Relaxed structures from a DFT study of Ge on N's site in GaN (P63mc)

They can include metastable forms and reference structures, such as a clean host or a free molecule. Learned potentials proposed many of the starting structures, and made any amorphous part.

A periodic cell (Ga150GeN149, charge +1, net moment 2 μB), relaxed in DD-r2SCAN (18.4% exact exchange):
300
Lattice="15.8551 0 0 -7.9275 13.7309 0 0 0 15.4707" pbc="T T T"
Ga -0.001 1.82 -0.001
Ga 3.168 1.83 0
Ga 12.686 1.83 0
Ga -1.611 4.519 0.003
Ga 1.609 4.519 0.003
Ga 7.927 4.577 -0.001
Ga -3.176 7.32 0.011
Ga 3.175 7.32 0.011
Ga -4.82 10.077 0.003
Ga 4.818 10.077 0.003
Ga 7.927 10.072 0
Ga -6.352 12.821 -0.001
Ga -0.001 12.821 0.011
Ga 6.35 12.821 -0.001
Ga -3.21 12.866 0.003
Ga 3.208 12.866 0.003
Ga -0.001 7 0.168
Ga -1.866 10.231 0.168
Ga 1.865 10.231 0.168
N -0.001 1.829 1.943
N 3.168 1.83 1.942
N 6.34 1.832 1.942
N 9.514 1.832 1.942
N 12.686 1.83 1.942
N -1.59 4.569 1.946
N 1.589 4.569 1.946
N 4.756 4.575 1.942
N 7.927 4.577 1.943
N 11.098 4.575 1.942
N 6.343 7.324 1.942
N 9.511 7.324 1.942
N -4.767 10.07 1.946
N 4.765 10.07 1.946
N 7.927 10.072 1.942
N -6.345 12.817 1.943
N -3.177 12.823 1.946
N 3.176 12.823 1.946
N 6.343 12.817 1.943
N -3.171 7.324 1.954
N -0.001 7.268 2.045
N 3.17 7.324 1.954
N -1.634 10.097 2.044
N 1.633 10.097 2.045
N -0.001 12.815 1.954
Ga 1.584 0.915 2.581
Ga 4.753 0.926 2.584
Ga 7.927 0.927 2.579
Ga 11.1 0.926 2.584
Ga 14.27 0.915 2.581
Ga -0.001 3.654 2.584
Ga 3.178 3.654 2.584
Ga 6.343 3.663 2.579
Ga 9.51 3.663 2.579
Ga 12.676 3.654 2.584
Ga -1.62 6.381 2.631
Ga 1.618 6.381 2.631
Ga 4.766 6.402 2.579
Ga 7.927 6.406 2.579
Ga 11.088 6.402 2.579
Ga -3.212 9.138 2.631
Ga 3.21 9.138 2.631
Ga -0.001 9.154 2.567
Ga 6.352 9.151 2.584
Ga 9.502 9.151 2.584
Ga -4.764 11.904 2.584
Ga -1.593 11.943 2.631
Ga 1.591 11.943 2.631
Ga 4.762 11.904 2.584
Ga 7.927 11.901 2.581
N 1.585 0.916 4.523
N 4.756 0.919 4.523
N 7.927 0.923 4.52
N 11.098 0.919 4.523
N 14.269 0.916 4.523
N -0.001 3.659 4.523
N 3.174 3.659 4.523
N 6.342 3.662 4.522
N 9.512 3.662 4.522
N 12.68 3.659 4.523
N 4.762 6.404 4.52
N 7.927 6.407 4.522
N 11.091 6.404 4.52
N -0.001 9.154 4.515
N 6.345 9.152 4.523
N 9.509 9.152 4.523
N -4.759 11.902 4.523
N 4.758 11.902 4.523
N 7.927 11.9 4.523
N -1.598 6.399 4.554
N 1.596 6.399 4.554
N -3.185 9.148 4.553
N 3.184 9.148 4.554
N -1.588 11.915 4.553
N 1.587 11.915 4.554
Ga -0.001 1.827 5.159
Ga 3.17 1.83 5.161
Ga 6.341 1.835 5.16
Ga 9.513 1.835 5.16
Ga 12.684 1.83 5.161
Ga -1.588 4.562 5.166
Ga 1.587 4.562 5.166
Ga 4.759 4.575 5.16
Ga 7.927 4.577 5.158
Ga 11.095 4.575 5.16
Ga -3.187 7.314 5.171
Ga -0.001 7.321 5.155
Ga 3.186 7.314 5.171
Ga 6.345 7.322 5.16
Ga 9.509 7.322 5.16
Ga -4.771 10.075 5.166
Ga -1.588 10.071 5.155
Ga 1.587 10.071 5.155
Ga 4.77 10.075 5.166
Ga 7.927 10.07 5.161
Ga -6.346 12.817 5.159
Ga -3.184 12.825 5.166
Ga -0.001 12.834 5.171
Ga 3.182 12.825 5.166
Ga 6.344 12.817 5.159
N -0.001 1.828 7.101
N 3.17 1.83 7.102
N 6.341 1.832 7.102
N 9.513 1.832 7.102
N 12.684 1.83 7.102
N -1.587 4.565 7.101
N 1.586 4.565 7.101
N 4.757 4.576 7.102
N 7.927 4.577 7.101
N 11.097 4.576 7.102
N -3.183 7.317 7.101
N -0.001 7.318 7.098
N 3.181 7.317 7.101
N 6.343 7.323 7.102
N 9.511 7.323 7.102
N -4.768 10.075 7.101
N -1.59 10.072 7.098
N 1.589 10.072 7.098
N 4.767 10.075 7.101
N 7.927 10.07 7.102
N -6.345 12.817 7.101
N -3.182 12.822 7.101
N -0.001 12.828 7.101
N 3.181 12.822 7.101
N 6.344 12.817 7.101
Ga 1.584 0.915 7.735
Ga 4.755 0.92 7.737
Ga 7.927 0.924 7.74
Ga 11.099 0.92 7.737
Ga 14.269 0.915 7.735
Ga -0.001 3.656 7.738
Ga 3.174 3.658 7.737
Ga 6.342 3.662 7.736
Ga 9.511 3.662 7.736
Ga 12.68 3.658 7.737
Ga -1.597 6.398 7.712
Ga 1.596 6.398 7.712
Ga 4.763 6.404 7.74
Ga 7.927 6.407 7.736
Ga 11.091 6.404 7.74
Ga -3.186 9.15 7.712
Ga 3.185 9.15 7.712
Ga -0.001 9.154 7.714
Ga 6.346 9.153 7.737
Ga 9.508 9.153 7.737
Ga -4.762 11.903 7.738
Ga -1.589 11.915 7.712
Ga 1.588 11.915 7.712
Ga 4.761 11.903 7.738
Ga 7.927 11.901 7.735
N -1.607 6.392 9.647
N 1.606 6.392 9.647
N -3.196 9.144 9.647
N 3.194 9.144 9.647
N -1.589 11.926 9.647
N 1.588 11.926 9.647
N 1.584 0.915 9.679
N 4.755 0.92 9.68
N 7.927 0.92 9.683
N 11.098 0.92 9.68
N 14.269 0.915 9.679
N -0.001 3.66 9.68
N 3.174 3.659 9.68
N 6.342 3.662 9.68
N 9.512 3.662 9.68
N 12.68 3.659 9.68
N 4.76 6.406 9.683
N 7.927 6.407 9.68
N 11.094 6.406 9.683
N -0.001 9.154 9.665
N 6.346 9.152 9.68
N 9.508 9.152 9.68
N -4.759 11.901 9.68
N 4.757 11.901 9.68
N 7.927 11.901 9.679
Ga -0.001 7.279 10.215
Ga -1.625 10.092 10.215
Ga 1.623 10.092 10.215
Ga -0.001 1.829 10.312
Ga 3.169 1.83 10.31
Ga 6.341 1.833 10.313
Ga 9.512 1.833 10.313
Ga 12.685 1.83 10.311
Ga -1.59 4.57 10.307
Ga 1.589 4.57 10.307
Ga 4.758 4.576 10.313
Ga 7.927 4.577 10.312
Ga 11.096 4.576 10.313
Ga -3.174 7.322 10.302
Ga 3.172 7.322 10.302
Ga 6.344 7.322 10.313
Ga 9.51 7.322 10.313
Ga -4.765 10.069 10.307
Ga 4.763 10.069 10.307
Ga 7.927 10.071 10.311
Ga -6.344 12.817 10.312
Ga -3.176 12.822 10.307
Ga -0.001 12.818 10.302
Ga 3.174 12.822 10.307
Ga 6.343 12.817 10.312
N -0.001 7.257 12.137
N -1.644 10.103 12.137
N 1.642 10.102 12.137
N -0.001 1.829 12.257
N 3.169 1.83 12.255
N 6.343 1.831 12.259
N 9.511 1.831 12.259
N 12.685 1.83 12.255
N -1.589 4.571 12.255
N 1.587 4.571 12.255
N 4.757 4.579 12.259
N 7.927 4.577 12.257
N 11.097 4.579 12.259
N -3.164 7.328 12.258
N 3.163 7.328 12.258
N 6.34 7.322 12.259
N 9.513 7.322 12.259
N -4.764 10.07 12.255
N 4.762 10.07 12.255
N 7.927 10.071 12.255
N -6.344 12.817 12.257
N -3.176 12.821 12.255
N -0.001 12.807 12.258
N 3.175 12.821 12.255
N 6.343 12.817 12.257
Ga -0.001 9.154 12.496
Ga 1.585 0.915 12.887
Ga 4.755 0.92 12.882
Ga 7.927 0.912 12.889
Ga 11.099 0.92 12.882
Ga 14.269 0.915 12.887
Ga -0.001 3.658 12.884
Ga 3.174 3.659 12.882
Ga 6.343 3.663 12.889
Ga 9.511 3.663 12.889
Ga 12.68 3.659 12.882
Ga -1.576 6.405 12.866
Ga 1.574 6.405 12.866
Ga 4.753 6.409 12.889
Ga 7.927 6.406 12.889
Ga 11.101 6.409 12.889
Ga -3.169 9.165 12.866
Ga 3.168 9.165 12.866
Ga 6.346 9.152 12.882
Ga 9.508 9.152 12.882
Ga -4.76 11.902 12.884
Ga -1.594 11.893 12.866
Ga 1.593 11.893 12.866
Ga 4.759 11.902 12.884
Ga 7.927 11.9 12.887
Ge -0.001 9.154 14.743
N 1.586 0.916 14.834
N 4.753 0.936 14.829
N 7.927 0.912 14.838
N 11.101 0.936 14.829
N 14.268 0.916 14.834
N 3.187 3.649 14.829
N 12.667 3.649 14.829
N -0.001 3.653 14.837
N 6.344 3.663 14.834
N 9.509 3.663 14.834
N -1.609 6.359 14.834
N 1.607 6.359 14.834
N 4.753 6.41 14.838
N 7.927 6.404 14.834
N 11.101 6.409 14.838
N 6.36 9.146 14.829
N 9.493 9.146 14.829
N -3.225 9.159 14.834
N 3.224 9.159 14.834
N -4.764 11.904 14.837
N -1.617 11.944 14.834
N 1.616 11.944 14.834
N 4.763 11.904 14.837
N 7.927 11.899 14.834
Ga 6.344 1.837 15.468
Ga 9.51 1.837 15.468
Ga 4.763 4.576 15.468
Ga 11.091 4.576 15.468
Ga 6.345 7.318 15.468
Ga 9.508 7.318 15.468

A periodic cell (Ga150GeN149, net moment 1 μB), relaxed in DD-r2SCAN (18.4% exact exchange):
300
Lattice="15.8551 0 0 -7.9275 13.7309 0 0 0 15.4707" pbc="T T T"
Ga -0.004 1.817 0
Ga 3.166 1.829 0.002
Ga 12.686 1.832 0
Ga -1.602 4.529 0.002
Ga 1.618 4.501 0.005
Ga 7.932 4.58 -0.002
Ga -3.147 7.336 0.004
Ga 3.167 7.31 0.001
Ga -4.803 10.08 0.002
Ga 4.812 10.072 0.002
Ga 7.929 10.071 0
Ga -6.356 12.819 0
Ga -0.012 12.823 0.001
Ga 6.345 12.817 0
Ga -3.221 12.883 0.005
Ga 3.202 12.866 0.002
Ga 0.057 7.054 0.12
Ga 1.839 10.223 0.143
Ga -1.786 10.258 0.122
N -0.003 1.823 1.945
N 3.166 1.828 1.947
N 6.339 1.834 1.943
N 9.514 1.835 1.943
N 12.684 1.827 1.945
N -1.591 4.56 1.949
N 4.757 4.574 1.943
N 7.929 4.578 1.944
N 11.1 4.577 1.943
N 6.345 7.323 1.943
N 9.513 7.325 1.943
N -4.773 10.073 1.949
N 4.764 10.068 1.947
N 7.924 10.071 1.944
N -6.35 12.816 1.945
N 3.173 12.824 1.947
N 6.34 12.814 1.945
N 1.592 4.555 1.953
N -3.166 7.326 1.953
N 0.005 7.251 2.045
N 3.17 7.319 1.951
N -1.644 10.111 2.045
N 1.628 10.095 2.032
N -3.186 12.832 1.953
N -0.004 12.819 1.951
Ga -0.015 9.145 2.536
Ga 1.582 0.914 2.582
Ga 4.752 0.927 2.586
Ga 7.926 0.926 2.575
Ga 11.098 0.924 2.583
Ga 14.267 0.913 2.581
Ga -0.001 3.652 2.582
Ga 3.178 3.652 2.586
Ga 6.344 3.664 2.578
Ga 9.514 3.665 2.578
Ga 12.678 3.654 2.582
Ga -1.606 6.381 2.614
Ga 1.611 6.376 2.622
Ga 4.764 6.402 2.575
Ga 7.93 6.407 2.578
Ga 11.097 6.407 2.574
Ga -3.204 9.149 2.614
Ga 3.2 9.136 2.618
Ga 6.348 9.151 2.583
Ga 9.504 9.153 2.582
Ga -4.765 11.904 2.582
Ga -1.6 11.94 2.623
Ga 1.584 11.936 2.619
Ga 4.757 11.901 2.581
Ga 7.924 11.9 2.581
N 1.584 0.915 4.525
N 4.755 0.922 4.527
N 7.927 0.925 4.519
N 11.097 0.919 4.524
N 14.267 0.914 4.525
N -0.001 3.656 4.525
N 3.176 3.658 4.527
N 6.344 3.663 4.522
N 9.512 3.663 4.522
N 12.679 3.657 4.525
N -1.599 6.396 4.548
N 4.764 6.404 4.519
N 7.928 6.407 4.522
N 11.092 6.404 4.519
N -3.188 9.148 4.548
N 3.182 9.147 4.546
N -0.003 9.153 4.503
N 6.344 9.152 4.524
N 9.507 9.153 4.524
N -4.762 11.902 4.525
N 1.585 11.914 4.547
N 4.756 11.9 4.523
N 7.925 11.899 4.524
N 1.6 6.395 4.553
N -1.59 11.919 4.553
Ga -0.001 7.321 5.142
Ga -1.588 10.07 5.142
Ga 1.581 10.067 5.144
Ga -0.002 1.827 5.16
Ga 3.169 1.83 5.162
Ga 6.342 1.835 5.159
Ga 9.512 1.835 5.158
Ga 12.683 1.83 5.16
Ga -1.588 4.564 5.162
Ga 1.587 4.562 5.164
Ga 4.76 4.575 5.159
Ga 7.928 4.578 5.157
Ga 11.096 4.577 5.158
Ga -3.184 7.316 5.163
Ga 3.184 7.313 5.166
Ga 6.345 7.321 5.158
Ga 9.511 7.322 5.158
Ga -4.769 10.074 5.162
Ga 4.765 10.073 5.162
Ga 7.926 10.069 5.16
Ga -6.347 12.816 5.16
Ga -3.184 12.825 5.164
Ga -0.002 12.833 5.166
Ga 3.178 12.822 5.163
Ga 6.342 12.816 5.159
N -0.002 1.827 7.102
N 3.169 1.83 7.103
N 6.341 1.833 7.103
N 9.513 1.833 7.102
N 12.683 1.83 7.103
N -1.587 4.565 7.1
N 1.586 4.564 7.101
N 4.758 4.576 7.102
N 7.928 4.578 7.102
N 11.098 4.577 7.102
N -3.181 7.318 7.096
N 0 7.318 7.089
N 3.182 7.317 7.097
N 6.344 7.323 7.102
N 9.512 7.323 7.102
N -4.768 10.075 7.1
N -1.59 10.072 7.089
N 1.588 10.071 7.09
N 4.765 10.074 7.099
N 7.926 10.07 7.103
N -6.346 12.816 7.102
N -3.183 12.823 7.101
N 0 12.829 7.098
N 3.179 12.822 7.099
N 6.342 12.816 7.102
Ga 1.584 0.915 7.736
Ga 4.755 0.919 7.738
Ga 7.927 0.922 7.74
Ga 11.098 0.919 7.737
Ga 14.268 0.914 7.736
Ga -0.001 3.656 7.737
Ga 3.173 3.659 7.738
Ga 6.343 3.663 7.738
Ga 9.513 3.663 7.737
Ga 12.681 3.66 7.738
Ga -1.595 6.4 7.709
Ga 1.594 6.399 7.709
Ga 4.762 6.405 7.74
Ga 7.928 6.408 7.737
Ga 11.095 6.406 7.74
Ga 3.181 9.149 7.71
Ga -3.183 9.15 7.709
Ga -0.002 9.153 7.708
Ga 6.344 9.153 7.737
Ga 9.51 9.153 7.738
Ga -4.762 11.902 7.737
Ga -1.589 11.912 7.709
Ga 1.586 11.911 7.71
Ga 4.758 11.902 7.737
Ga 7.926 11.9 7.736
N -1.605 6.393 9.644
N 1.606 6.392 9.643
N -3.193 9.145 9.644
N 3.192 9.143 9.645
N -1.589 11.926 9.643
N 1.586 11.924 9.645
N 1.584 0.915 9.679
N 4.756 0.921 9.679
N 7.927 0.921 9.683
N 11.098 0.92 9.68
N 14.269 0.914 9.68
N -0.001 3.659 9.678
N 3.175 3.659 9.679
N 6.344 3.663 9.681
N 9.514 3.664 9.681
N 12.681 3.659 9.68
N 4.76 6.406 9.683
N 7.929 6.408 9.681
N 11.097 6.408 9.683
N -0.001 9.153 9.654
N 6.345 9.152 9.68
N 9.509 9.153 9.68
N -4.759 11.901 9.679
N 4.756 11.9 9.679
N 7.926 11.9 9.68
Ga 0.001 7.283 10.223
Ga -1.62 10.091 10.223
Ga 1.616 10.088 10.222
Ga -0.001 1.829 10.313
Ga 3.169 1.83 10.312
Ga 6.341 1.833 10.315
Ga 9.513 1.834 10.315
Ga 12.684 1.831 10.312
Ga -1.588 4.574 10.31
Ga 1.588 4.572 10.308
Ga 4.758 4.576 10.315
Ga 7.928 4.578 10.314
Ga 11.099 4.579 10.316
Ga -3.168 7.325 10.307
Ga 3.17 7.322 10.304
Ga 6.344 7.322 10.315
Ga 9.514 7.323 10.316
Ga -4.76 10.069 10.31
Ga 4.76 10.068 10.309
Ga 7.928 10.07 10.312
Ga -6.344 12.816 10.313
Ga -3.174 12.821 10.308
Ga -0.002 12.816 10.304
Ga 3.171 12.82 10.308
Ga 6.341 12.815 10.313
N 0.006 7.256 12.134
N -1.641 10.109 12.135
N 1.642 10.103 12.137
N 1.589 4.565 12.25
N -3.179 12.825 12.25
N -0.002 1.827 12.257
N 3.167 1.829 12.253
N 6.343 1.833 12.259
N 9.512 1.834 12.259
N 12.685 1.831 12.255
N -1.586 4.571 12.254
N 4.758 4.578 12.259
N 7.929 4.579 12.258
N 11.101 4.582 12.26
N -3.157 7.331 12.259
N 3.165 7.326 12.257
N 6.343 7.322 12.259
N 9.518 7.323 12.26
N -4.762 10.072 12.254
N 4.762 10.069 12.254
N 7.928 10.07 12.255
N -6.347 12.816 12.257
N -0.001 12.811 12.256
N 3.173 12.821 12.254
N 6.341 12.815 12.257
Ga 0.002 9.155 12.55
Ga 1.584 0.915 12.889
Ga 4.754 0.92 12.886
Ga 7.927 0.913 12.892
Ga 11.099 0.92 12.884
Ga 14.268 0.915 12.889
Ga 0.001 3.658 12.888
Ga 3.173 3.657 12.886
Ga 6.344 3.664 12.892
Ga 9.515 3.666 12.892
Ga 12.685 3.661 12.887
Ga -1.565 6.409 12.882
Ga 1.575 6.4 12.882
Ga 4.753 6.41 12.892
Ga 7.931 6.408 12.892
Ga 11.111 6.415 12.894
Ga -3.159 9.171 12.881
Ga 3.161 9.162 12.872
Ga 6.345 9.153 12.884
Ga 9.513 9.155 12.887
Ga -4.759 11.903 12.888
Ga -1.596 11.896 12.882
Ga 1.588 11.89 12.872
Ga 4.755 11.9 12.886
Ga 7.926 11.9 12.889
N 1.582 0.913 14.836
N 7.931 0.925 14.838
N 11.103 0.939 14.83
N 14.265 0.911 14.835
N 4.745 0.953 14.829
N 0.001 3.64 14.838
N 3.197 3.633 14.829
N 12.671 3.646 14.831
N 6.35 3.668 14.836
N 9.516 3.67 14.836
N -1.598 6.343 14.838
N 1.651 6.291 14.831
N 4.764 6.408 14.838
N 7.935 6.408 14.836
N 11.112 6.417 14.84
Ge -0.027 9.136 14.78
N 6.362 9.147 14.83
N -3.226 9.176 14.839
N 3.229 9.157 14.834
N 9.495 9.151 14.831
N -4.774 11.912 14.838
N 4.76 11.903 14.838
N 7.922 11.899 14.835
N -1.652 12.018 14.831
N 1.619 11.957 14.833
Ga 6.342 1.839 15.466
Ga 9.512 1.842 15.468
Ga 4.762 4.575 15.466
Ga 11.102 4.584 15.467
Ga 6.349 7.318 15.468
Ga 9.52 7.323 15.467

A periodic cell (Ga150GeN149, charge -1), relaxed in DD-r2SCAN (18.4% exact exchange):
300
Lattice="15.8551 0 0 -7.9275 13.7309 0 0 0 15.4707" pbc="T T T"
Ga -0.001 1.82 0.001
Ga 3.168 1.829 0.002
Ga 12.686 1.829 0.002
Ga -1.612 4.516 0.003
Ga 1.611 4.516 0.003
Ga -4.823 10.077 0.003
Ga 4.821 10.077 0.003
Ga 7.927 10.072 0.002
Ga -6.352 12.821 0.001
Ga 6.351 12.821 0.001
Ga -3.211 12.868 0.003
Ga 3.21 12.868 0.003
Ga -0.001 7.082 0.09
Ga -1.795 10.19 0.09
Ga 1.794 10.19 0.09
N -0.001 1.825 1.947
N 3.167 1.829 1.948
N 6.339 1.833 1.944
N 9.514 1.833 1.944
N 12.687 1.829 1.948
N 4.757 4.574 1.944
N 7.927 4.577 1.945
N 11.097 4.574 1.944
N -3.172 7.323 1.949
N 3.17 7.323 1.949
N 6.344 7.324 1.944
N 9.509 7.324 1.944
N 7.927 10.073 1.948
N -6.348 12.818 1.947
N -0.001 12.816 1.949
N 6.346 12.818 1.947
N -1.593 4.556 1.952
N 1.592 4.556 1.952
N -0.001 7.248 2.039
N -4.779 10.074 1.952
N -1.652 10.107 2.039
N 1.65 10.107 2.039
N 4.778 10.074 1.952
N -3.187 12.833 1.952
N 3.185 12.833 1.952
Ga -0.001 9.154 2.498
Ga 1.584 0.915 2.582
Ga 4.753 0.924 2.584
Ga 7.927 0.918 2.57
Ga 11.101 0.924 2.584
Ga 14.27 0.915 2.582
Ga -0.001 3.656 2.581
Ga 3.177 3.655 2.584
Ga 6.342 3.662 2.577
Ga 9.512 3.662 2.577
Ga 12.677 3.655 2.584
Ga -1.606 6.385 2.607
Ga 1.604 6.385 2.607
Ga 4.758 6.407 2.57
Ga 7.927 6.407 2.576
Ga 11.096 6.407 2.57
Ga -3.202 9.149 2.607
Ga 3.2 9.149 2.607
Ga 6.35 9.152 2.584
Ga 9.503 9.152 2.584
Ga -4.762 11.903 2.581
Ga -1.597 11.929 2.607
Ga 1.595 11.929 2.607
Ga 4.761 11.903 2.581
Ga 7.927 11.901 2.582
N 1.585 0.916 4.527
N 4.755 0.922 4.527
N 7.927 0.925 4.518
N 11.099 0.922 4.527
N 14.269 0.916 4.527
N -0.001 3.657 4.525
N 3.176 3.658 4.527
N 6.343 3.662 4.523
N 9.511 3.662 4.523
N 12.678 3.658 4.527
N -1.602 6.396 4.546
N 1.6 6.396 4.546
N 4.764 6.403 4.518
N 7.927 6.406 4.523
N 11.089 6.403 4.518
N -3.19 9.147 4.546
N 3.189 9.147 4.546
N -0.001 9.154 4.489
N 6.347 9.151 4.527
N 9.506 9.151 4.527
N -4.761 11.903 4.525
N -1.589 11.92 4.546
N 1.588 11.92 4.546
N 4.76 11.903 4.525
N 7.927 11.9 4.527
Ga -0.001 7.327 5.128
Ga -1.583 10.068 5.128
Ga 1.582 10.068 5.128
Ga -0.001 1.829 5.16
Ga 3.17 1.831 5.161
Ga 6.342 1.834 5.157
Ga 9.511 1.834 5.157
Ga 12.683 1.831 5.161
Ga -1.588 4.567 5.16
Ga 1.587 4.567 5.16
Ga 4.759 4.577 5.157
Ga 7.927 4.577 5.157
Ga 11.095 4.577 5.157
Ga -3.184 7.316 5.159
Ga 3.183 7.316 5.159
Ga 6.343 7.321 5.157
Ga 9.51 7.321 5.157
Ga -4.767 10.073 5.16
Ga 4.766 10.073 5.16
Ga 7.927 10.069 5.161
Ga -6.344 12.816 5.16
Ga -3.179 12.823 5.16
Ga -0.001 12.83 5.159
Ga 3.178 12.823 5.16
Ga 6.343 12.816 5.16
N -0.001 1.828 7.103
N 3.17 1.83 7.104
N 6.342 1.833 7.102
N 9.512 1.833 7.102
N 12.684 1.83 7.104
N -1.587 4.565 7.098
N 1.586 4.565 7.098
N 4.758 4.576 7.102
N 7.927 4.577 7.102
N 11.096 4.576 7.102
N -3.183 7.317 7.094
N -0.001 7.318 7.08
N 3.182 7.317 7.094
N 6.343 7.322 7.102
N 9.511 7.322 7.102
N -4.768 10.075 7.098
N -1.591 10.072 7.08
N 1.589 10.072 7.08
N 4.767 10.075 7.098
N 7.927 10.07 7.104
N -6.345 12.817 7.103
N -3.182 12.823 7.098
N -0.001 12.829 7.094
N 3.181 12.823 7.098
N 6.344 12.817 7.103
Ga 1.584 0.915 7.737
Ga 4.756 0.918 7.738
Ga 7.927 0.919 7.741
Ga 11.098 0.918 7.738
Ga 14.269 0.915 7.737
Ga -0.001 3.659 7.736
Ga 3.172 3.661 7.738
Ga 6.342 3.662 7.738
Ga 9.512 3.662 7.738
Ga 12.682 3.66 7.738
Ga -1.593 6.402 7.706
Ga 1.592 6.402 7.706
Ga 4.759 6.406 7.741
Ga 7.927 6.407 7.738
Ga 11.095 6.406 7.741
Ga -3.18 9.151 7.706
Ga -0.001 9.154 7.701
Ga 3.179 9.151 7.706
Ga 6.343 9.153 7.738
Ga 9.51 9.153 7.738
Ga -4.76 11.902 7.736
Ga -1.587 11.909 7.706
Ga 1.586 11.909 7.706
Ga 4.759 11.902 7.736
Ga 7.927 11.901 7.737
N -1.606 6.394 9.64
N 1.604 6.394 9.64
N -3.193 9.144 9.64
N 3.192 9.144 9.64
N -0.001 9.154 9.644
N -1.588 11.924 9.64
N 1.587 11.924 9.64
N 1.584 0.915 9.679
N 4.756 0.92 9.679
N 7.927 0.919 9.683
N 11.098 0.92 9.679
N 14.269 0.915 9.679
N -0.001 3.66 9.677
N 3.174 3.659 9.679
N 6.342 3.662 9.682
N 9.512 3.662 9.682
N 12.68 3.659 9.679
N 4.759 6.406 9.683
N 7.927 6.407 9.682
N 11.095 6.406 9.683
N 6.345 9.152 9.679
N 9.509 9.152 9.679
N -4.759 11.901 9.677
N 4.757 11.901 9.677
N 7.927 11.901 9.679
Ga -0.001 7.289 10.228
Ga -1.616 10.087 10.228
Ga 1.615 10.087 10.228
Ga -0.001 1.831 10.315
Ga 3.17 1.831 10.314
Ga 6.342 1.831 10.317
Ga 9.512 1.831 10.317
Ga 12.684 1.831 10.314
Ga -1.588 4.577 10.31
Ga 1.587 4.577 10.31
Ga 4.756 4.578 10.317
Ga 7.927 4.577 10.316
Ga 11.098 4.578 10.317
Ga -3.168 7.326 10.308
Ga 3.166 7.326 10.308
Ga 6.341 7.323 10.317
Ga 9.513 7.323 10.317
Ga -4.758 10.068 10.31
Ga 4.757 10.068 10.31
Ga 7.927 10.07 10.314
Ga -6.342 12.815 10.315
Ga -3.171 12.817 10.31
Ga -0.001 12.811 10.308
Ga 3.17 12.817 10.31
Ga 6.341 12.815 10.315
N -0.001 7.254 12.132
N -1.646 10.104 12.132
N 1.645 10.104 12.132
N -0.001 1.828 12.257
N 3.169 1.83 12.254
N 6.343 1.83 12.26
N 9.511 1.83 12.26
N 12.685 1.83 12.254
N -1.589 4.568 12.25
N 1.587 4.568 12.25
N 4.756 4.579 12.26
N 7.927 4.577 12.259
N 11.098 4.579 12.26
N -3.163 7.328 12.256
N 3.162 7.328 12.256
N 6.34 7.322 12.26
N 9.514 7.322 12.26
N -4.766 10.072 12.25
N 4.765 10.072 12.25
N 7.927 10.071 12.254
N -6.345 12.817 12.257
N -3.178 12.822 12.25
N -0.001 12.806 12.256
N 3.177 12.822 12.25
N 6.344 12.817 12.257
Ga -0.001 9.154 12.599
Ga 1.585 0.916 12.891
Ga 4.754 0.916 12.889
Ga 7.927 0.904 12.896
Ga 11.1 0.916 12.889
Ga 14.268 0.916 12.891
Ga -0.001 3.662 12.889
Ga 3.17 3.66 12.889
Ga 6.341 3.662 12.894
Ga 9.513 3.662 12.894
Ga 12.684 3.66 12.889
Ga -1.569 6.41 12.89
Ga 1.567 6.41 12.89
Ga 4.746 6.414 12.896
Ga 7.927 6.408 12.894
Ga 11.108 6.414 12.896
Ga -3.161 9.168 12.89
Ga 3.16 9.168 12.89
Ga 6.342 9.155 12.889
Ga 9.511 9.155 12.889
Ga -4.757 11.9 12.889
Ga -1.593 11.884 12.89
Ga 1.592 11.884 12.89
Ga 4.756 11.9 12.889
Ga 7.927 11.9 12.891
N 1.584 0.915 14.837
N 4.744 0.948 14.831
N 7.927 0.917 14.84
N 11.11 0.948 14.831
N 14.27 0.915 14.837
N -0.001 3.639 14.838
N 3.192 3.635 14.831
N 12.662 3.635 14.831
N 6.345 3.664 14.837
N 9.509 3.664 14.837
N -1.636 6.301 14.834
N 1.635 6.301 14.834
N 4.757 6.407 14.84
N 7.927 6.404 14.837
N 11.097 6.407 14.84
N 6.375 9.149 14.831
N 9.478 9.149 14.831
N -3.289 9.164 14.834
Ge -0.001 9.154 14.811
N 3.288 9.164 14.834
N -4.777 11.912 14.838
N 4.776 11.912 14.838
N 7.927 11.902 14.837
N -1.653 11.997 14.834
N 1.652 11.997 14.834
Ga 6.343 1.832 15.466
Ga 9.511 1.832 15.466
Ga 4.757 4.578 15.466
Ga 7.927 4.577 15.469
Ga 11.097 4.578 15.466
Ga -3.155 7.333 15.465
Ga 3.154 7.333 15.465
Ga 6.341 7.322 15.466
Ga 9.512 7.322 15.466
Ga -0.001 12.796 15.465
